Computed properties of BaCo3B2 (P6/mmm)

This crystal was modelled from BaRh3B2 (P6/mmm; itself a constructed crystal) by replacing Rh by Co.

r2SCAN: meta-GGA DFT (our DFT code), gave the structure
HSE06: hybrid DFT (our DFT code), relaxed for itself
PBEsol: plane-wave DFT (our DFT code), relaxed for itself
LDA+SOC: plane-wave DFT (VASP), at the r2SCAN geometry

Computing times, on virtual CPUs of a shared AMD EPYC server
Method | k-points | One run
r2SCAN (our DFT code) | 8×8×14 | 36 s on 1 CPU
PBEsol (our DFT code) | 8×8×14 | 24 s on 1 CPU
LDA+SOC (VASP) | 8×8×14 | not given
r2SCAN+rVV10 (our DFT code) | 8×8×14 | 21 s on 1 CPU
HSE06 (our DFT code) | 7×7×11 | 28 s on 4 CPUs
RPA@r2SCAN (VASP) | n/a | not given
PBEsol+DMFT (w2dynamics) | 18×12×12 | not given
One run is the wall time to compute the 6-atom cell from scratch, at fixed geometry with those k-points, plus any analysis of its bands, orbitals and charges, which differs between methods. The RPA's time for a cell covers about twenty starts of its program, on the primitive cell and several k-meshes, which count as one run. DMFT's k-points and times are for primitive cells, which can have fewer atoms, and one run covers its bands and all the iterations of its loop.

The properties listed below are for a state with no moment on Co. HSE06 tends to make a metal's bands too wide and its moments too large, so a GGA is often nearer to measurement. The density of states is a broadened average over interpolated bands, and can be 20% or more from the value at the Fermi level itself. A review of the runs doubts the highest phonon at Γ, density of states, formation energy, volume per atom, bulk modulus and shear modulus from HSE06 (our DFT code), as a missing or small moment may come from starting with too little spin, or none.

{"space_group": "P6/mmm (No. 191)", "abc_angstrom": [5.39, 5.39, 2.823], "angles": [90, 90, 120], "sites": [["B", "2c", 0.3333, 0.6667, 0], ["Co", "3g", 0, 0.5, 0.5], ["Ba", "1a", 0, 0, 0]]}

Property | Method and value
Formation energy (eV/atom) | r2SCAN gives 0.128, HSE06 gives 0.257, PBEsol gives −0.049
Volume per atom (Å³) | r2SCAN gives 11.84, HSE06 gives 11.61, PBEsol gives 11.56
Bulk modulus (GPa) | HSE06 gives 183, PBEsol gives 182
Density of states at E_F (states/eV per atom) | r2SCAN gives 0.49, HSE06 gives 0.25, PBEsol gives 0.64, LDA+SOC gives 0.64
Shear modulus (GPa) | HSE06 gives 122, PBEsol gives 92
Debye temperature from elasticity (K) | HSE06 gives 569, PBEsol gives 497
Highest phonon at Γ (cm⁻¹) | r2SCAN gives 556, HSE06 gives 595, PBEsol gives 545

It has no band gap in r2SCAN, and the states at the Fermi level are mainly Co d. It has none in HSE06 either. Dynamical mean-field theory (PBEsol+DMFT in w2dynamics; U = 7.3 eV and J = 0.88 eV on Co d) describes the paramagnet at 600 K. Such results depend on U and J. The paramagnet is a Fermi liquid. It has a mass enhancement of 1.5 and no large unscreened d moment.

At 0 K, r2SCAN finds no imaginary vibration at the zone centre. In r2SCAN it is unstable against its elements. The RPA's numerical error is about 5 meV per atom in a crystal with a clear gap and 15 in one without, or at times three times that, so it doesn't resolve smaller differences. Its formation energies count from magnetic elements whose own energies can be 0.1 to 0.2 eV per atom off. In RPA@r2SCAN (VASP), at the r2SCAN geometry, this crystal's formation energy from the elements is 0.099 eV/atom.